Relaxed surfaces of TcTe2O6 (P-421m)

Miller indices refer to the conventional cell with roughly a = 8.1 Å, c = 3.9 Å. A slab's termination, or an adsorbate's site, needn't be the most stable one. Unless it was free, the lattice is the bulk crystal's, which may come from another functional.

A (101) slab (96 O, 16 Tc and 32 Te atoms), relaxed in r2SCAN:
144
Lattice="8.3505 0 0 0 18.3847 0 0 0 28.2453" pbc="T T F"
O 4.136 7.452 6.652
O 4.136 16.645 6.652
O 0.876 2.625 8.03
O 0.876 11.818 8.029
Te 2.491 3.691 8.066
Te 2.491 12.883 8.066
O 3.843 2.264 8.16
Tc 4.169 6.842 8.217
Te 1.092 8.063 8.209
O 3.843 11.457 8.16
Tc 4.169 16.035 8.217
Te 1.092 17.255 8.208
O 6.18 6.956 8.295
O 6.18 16.148 8.295
O 2.236 6.518 8.366
O 2.236 15.711 8.366
O 4.25 5.077 8.612
O 4.25 14.269 8.612
O 8.068 4.977 8.868
O 8.068 14.169 8.868
Te 5.299 1.419 9.08
Te 5.299 10.611 9.08
O 6.389 2.847 9.545
O 6.389 12.04 9.545
O 4.11 7.96 9.677
O 4.11 17.153 9.677
Tc 0.049 3.22 9.765
Te 7.031 6.235 9.791
O 0.053 7.593 9.791
Tc 0.049 12.412 9.765
Te 7.031 15.428 9.792
O 0.053 16.785 9.791
O 2.034 3.743 9.929
O 2.034 12.936 9.929
O 0.304 1.352 10.478
O 0.304 10.544 10.478
O 4.453 1.294 10.75
O 4.453 10.487 10.75
O 8.097 3.949 11.533
Te 2.96 5.529 11.502
O 6.21 8.336 11.5
O 8.097 13.141 11.533
Te 2.96 14.721 11.502
O 6.21 17.528 11.5
O 4.336 4.18 11.588
Tc 4.202 8.643 11.567
O 2.203 8.774 11.564
O 4.336 13.372 11.588
Tc 4.202 17.835 11.567
O 2.204 17.967 11.564
Te 1.298 1.14 12.045
Te 1.298 10.332 12.044
O 8.15 6.623 12.387
O 4.017 6.818 12.417
O 8.15 15.815 12.387
O 4.017 16.01 12.417
Te 5.55 3.186 12.687
Te 5.55 12.378 12.687
O 2.038 4.942 13.02
O 2.038 14.134 13.019
O 8.282 0.226 13.057
Te 7.059 7.958 13.139
O 8.281 9.419 13.057
Te 7.059 17.151 13.139
Tc 0.024 4.803 13.244
Tc 0.024 13.995 13.244
O 4.364 0.214 13.276
O 4.364 9.406 13.276
O 6.369 4.669 13.527
O 6.369 13.861 13.527
O 0.235 2.962 14.093
O 0.235 12.154 14.093
O 4.41 2.885 14.152
O 4.41 12.077 14.152
O 2.193 1.178 14.718
O 2.193 10.37 14.718
Tc 4.199 1.044 15.001
O 0.189 5.633 14.969
Tc 4.199 10.236 15.001
O 0.189 14.825 14.969
Te 2.884 7.081 15.106
Te 2.884 16.273 15.106
O 6.213 0.905 15.226
O 4.106 5.62 15.188
O 6.213 10.097 15.226
O 4.106 14.813 15.188
Te 1.374 2.661 15.558
Te 1.374 11.853 15.558
O 8.192 8.221 15.829
O 8.192 17.413 15.829
O 3.975 8.416 15.858
O 3.975 17.608 15.858
Te 5.473 4.707 16.201
Te 5.473 13.899 16.201
Te 7.135 0.318 16.743
O 0.161 1.667 16.658
O 3.921 1.898 16.712
O 6.379 6.265 16.681
Tc 0.027 6.396 16.678
O 2.035 6.703 16.745
Te 7.135 9.511 16.743
O 0.161 10.859 16.658
O 3.922 11.09 16.712
O 6.379 15.457 16.681
Tc 0.027 15.588 16.678
O 2.035 15.896 16.745
O 0.278 4.553 17.495
O 0.278 13.745 17.495
O 4.479 4.495 17.767
O 4.479 13.688 17.767
O 6.209 2.103 18.316
O 6.209 11.296 18.316
Tc 4.224 2.627 18.48
O 4.229 7.446 18.454
Te 2.855 8.804 18.454
Tc 4.224 11.819 18.48
O 4.229 16.639 18.454
Te 2.855 17.996 18.454
O 8.285 7.079 18.568
O 8.285 16.271 18.569
O 2.214 2.999 18.7
O 2.214 12.192 18.7
Te 1.124 4.428 19.165
Te 1.124 13.62 19.165
O 3.892 0.87 19.378
O 3.893 10.062 19.378
O 0.075 0.77 19.633
O 0.075 9.962 19.634
O 6.411 8.521 19.879
O 6.411 17.713 19.879
Te 5.268 6.976 20.037
O 2.005 8.083 19.951
Tc 8.344 8.197 20.028
Te 5.267 16.168 20.037
O 2.004 17.275 19.95
Tc 8.344 17.389 20.028
O 8.018 3.582 20.085
O 8.018 12.775 20.085
Te 6.666 2.156 20.18
O 5.052 3.221 20.216
Te 6.666 11.348 20.18
O 5.052 12.414 20.216
O 8.311 7.587 21.593
O 8.311 16.779 21.593

A (100) slab (48 O, 8 Tc and 16 Te atoms), relaxed in r2SCAN:
72
Lattice="7.6859 0 0 0 8.3505 0 0 0 31.0097" pbc="T T F"
O 7.677 0.114 7.426
O 4.117 8.319 7.429
Te 3.008 5.162 8.009
Te 6.729 5.254 8.231
Tc 3.714 0.01 9.047
Tc 7.535 0.06 9.087
O 1.921 0.203 9.158
O 1.919 4.024 9.174
O 3.596 6.414 9.346
O 0.046 6.462 9.348
O 3.861 1.953 9.417
O 7.453 2.015 9.431
O 5.761 8.28 9.439
O 5.802 4.331 9.689
Te 2.442 2.698 10.468
Te 6.347 2.829 10.753
O 0.175 0 11.213
O 3.741 8.247 11.175
O 3.651 3.834 11.338
O 0.196 3.731 11.421
Te 5.059 7.145 11.934
Te 1.217 7.06 12.063
O 7.504 6.15 12.963
O 3.882 6.183 13.027
O 5.765 3.972 13.094
O 5.6 0.095 13.259
Tc 3.822 4.167 13.304
Tc 0.011 4.164 13.379
O 1.92 4.317 13.532
O 3.663 2.166 13.626
O 1.695 8.142 13.595
O 0.065 2.147 13.655
Te 5.1 1.39 14.584
Te 1.223 1.215 14.793
O 4.063 4.466 15.303
O 7.56 4.422 15.378
O 3.98 0.247 15.554
O 7.477 0.291 15.628
Te 2.631 5.39 16.139
Te 6.44 5.565 16.348
O 2.159 3.967 17.337
O 0.192 6.341 17.306
O 3.79 6.322 17.276
O 1.934 0.141 17.399
Tc 0.032 8.342 17.627
Tc 3.843 8.339 17.552
O 5.941 4.271 17.672
O 5.776 8.148 17.837
O 7.659 2.008 17.904
O 4.036 1.974 17.969
Te 2.637 2.885 18.868
Te 6.481 2.97 18.998
O 3.659 7.906 19.511
O 0.203 8.009 19.594
O 3.68 4.175 19.719
O 0.114 4.071 19.756
Te 5.193 7.004 20.178
Te 1.413 6.874 20.464
O 5.738 0.156 21.243
O 5.78 4.104 21.493
O 7.68 6.128 21.515
O 4.087 6.19 21.5
O 0.259 2.238 21.585
O 3.808 2.287 21.583
Tc 4.006 4.236 21.845
O 1.934 4.378 21.774
O 1.936 8.2 21.758
Tc 0.141 4.185 21.885
Te 4.811 1.079 22.701
Te 0.846 0.987 22.923
O 7.423 4.143 23.502
O 3.864 4.289 23.505

A (001) slab (48 O, 8 Tc and 16 Te atoms), relaxed in r2SCAN with the first 34 atoms held:
72
Lattice="8.3505 0 0 0 8.3505 0 0 0 29.8119" pbc="T T F"
O 4.175 0 11.604
O 0 0 11.763
O 4.175 4.175 11.763
O 0 4.175 11.923
Te 7.05 2.875 12.464
Te 1.3 5.475 12.464
O 2.022 0.215 13.628
O 3.96 2.153 13.628
O 4.391 6.197 13.628
O 6.329 8.135 13.628
Tc 0 0 13.685
O 8.135 2.022 13.742
O 6.197 3.96 13.742
Tc 4.175 4.175 13.685
O 2.153 4.391 13.742
O 0.215 6.329 13.742
Te 2.875 1.3 14.906
Te 5.475 7.05 14.906
O 4.175 0 15.447
O 0 0 15.606
O 4.175 4.175 15.606
O 0 4.175 15.766
Te 7.05 2.875 16.307
Te 1.3 5.475 16.307
Tc 0 0 17.528
O 2.022 0.215 17.471
O 3.96 2.153 17.471
Tc 4.175 4.175 17.528
O 4.391 6.197 17.471
O 6.329 8.135 17.471
O 8.135 2.022 17.585
O 6.197 3.96 17.585
O 2.153 4.391 17.585
O 0.215 6.329 17.585
Te 2.038 0.465 7.156
O 2.632 7.121 7.64
O 0.296 0.473 7.894
O 8.181 4.043 8.045
O 4.797 3.986 8.104
Te 1.276 5.459 8.277
Te 6.894 2.864 8.749
O 2.309 4.534 9.54
O 0.376 6.45 9.598
O 6.409 8.2 9.722
O 2.039 0.402 9.848
O 4.106 2.21 9.84
Tc 4.31 4.267 9.797
O 4.456 6.227 9.808
Tc 0.067 0.101 9.871
O 8.064 2.053 10.061
O 6.266 3.971 10.167
Te 5.557 7.138 11.003
Te 2.989 1.431 11.095
Te 2.881 1.296 18.742
Te 5.482 7.044 18.734
O 4.182 8.344 19.349
O 8.278 0.099 19.514
O 4.071 4.238 19.52
O 0.559 3.618 20.002
Te 7.182 2.725 20.119
Te 1.458 5.343 20.122
O 6.346 4.067 21.142
O 0.115 6.179 21.145
Tc 4.368 4.11 21.4
Tc 0.062 8.159 21.394
O 7.612 1.639 21.575
O 2.54 4.913 21.582
O 1.528 0.099 22.091
O 4.082 2.643 22.094
O 4.846 5.581 22.546
O 6.94 7.683 22.539
Te 6.529 6 23.419

A (201) slab (48 O, 8 Tc and 16 Te atoms, net moment 4 μB), relaxed in r2SCAN with the first 28 atoms held:
72
Lattice="8.3505 0 0 0 11.3492 0 0 0 26.1261" pbc="T T F"
Te 2.875 7.937 11.284
O 0 0.724 11.532
O 4.175 0.832 11.649
O 0.215 3.679 11.563
O 0 6.506 11.649
O 3.96 9.431 11.647
O 4.391 3.659 11.736
O 8.135 9.257 11.652
O 4.175 6.615 11.767
Te 7.05 10.75 12.014
O 2.153 2.253 12.875
Te 5.475 6.024 13.045
O 2.022 8.005 12.959
Tc 4.175 2.133 13.063
Te 1.3 3.917 13.081
Tc 0 7.808 13.063
O 6.197 1.936 13.167
O 6.329 7.688 13.251
Te 2.875 10.54 14.112
O 0 3.326 14.359
O 0.215 6.281 14.39
O 8.135 0.51 14.479
O 3.96 0.684 14.474
O 4.175 3.434 14.477
O 0 9.109 14.477
O 4.391 6.262 14.563
O 4.175 9.217 14.594
Te 7.05 2.003 14.842
O 3.522 8.755 6.097
Te 0.047 10.857 7.411
O 6.117 8.057 7.602
Tc 4.195 8.35 7.572
Te 2.429 5.01 8.443
O 3.552 6.897 8.461
O 0.169 9.259 8.538
O 8.312 0.907 8.781
O 0.81 3.968 8.803
O 8.188 6.628 8.831
O 3.992 3.947 8.924
O 4.21 9.608 8.896
O 4.236 1.049 9.028
Te 7.126 8.115 9.223
Te 5.347 3.323 10.138
O 2.144 10.997 10.06
Tc 4.186 11.042 10.141
Te 1.247 1.26 10.181
O 6.377 4.897 10.209
O 2.05 5.592 10.211
Tc 0.072 5.212 10.261
O 6.221 10.727 10.334
O 2.046 10.563 15.792
O 6.225 4.349 15.915
Tc 4.247 4.729 15.865
O 2.201 5.043 15.917
Te 5.422 8.681 15.945
Te 1.172 6.618 15.988
Tc 0.01 10.248 15.986
O 6.319 10.293 16.066
Te 2.951 1.826 16.903
O 0.061 8.892 17.098
O 0.035 0.333 17.23
O 8.167 5.994 17.202
O 4.012 3.313 17.296
O 4.985 5.972 17.323
O 4.136 9.033 17.345
O 4.345 0.681 17.588
O 7.727 3.044 17.666
Te 6.605 4.93 17.683
O 1.942 1.883 18.524
Tc 0.02 1.59 18.554
Te 4.222 10.433 18.715
O 7.697 1.186 20.029
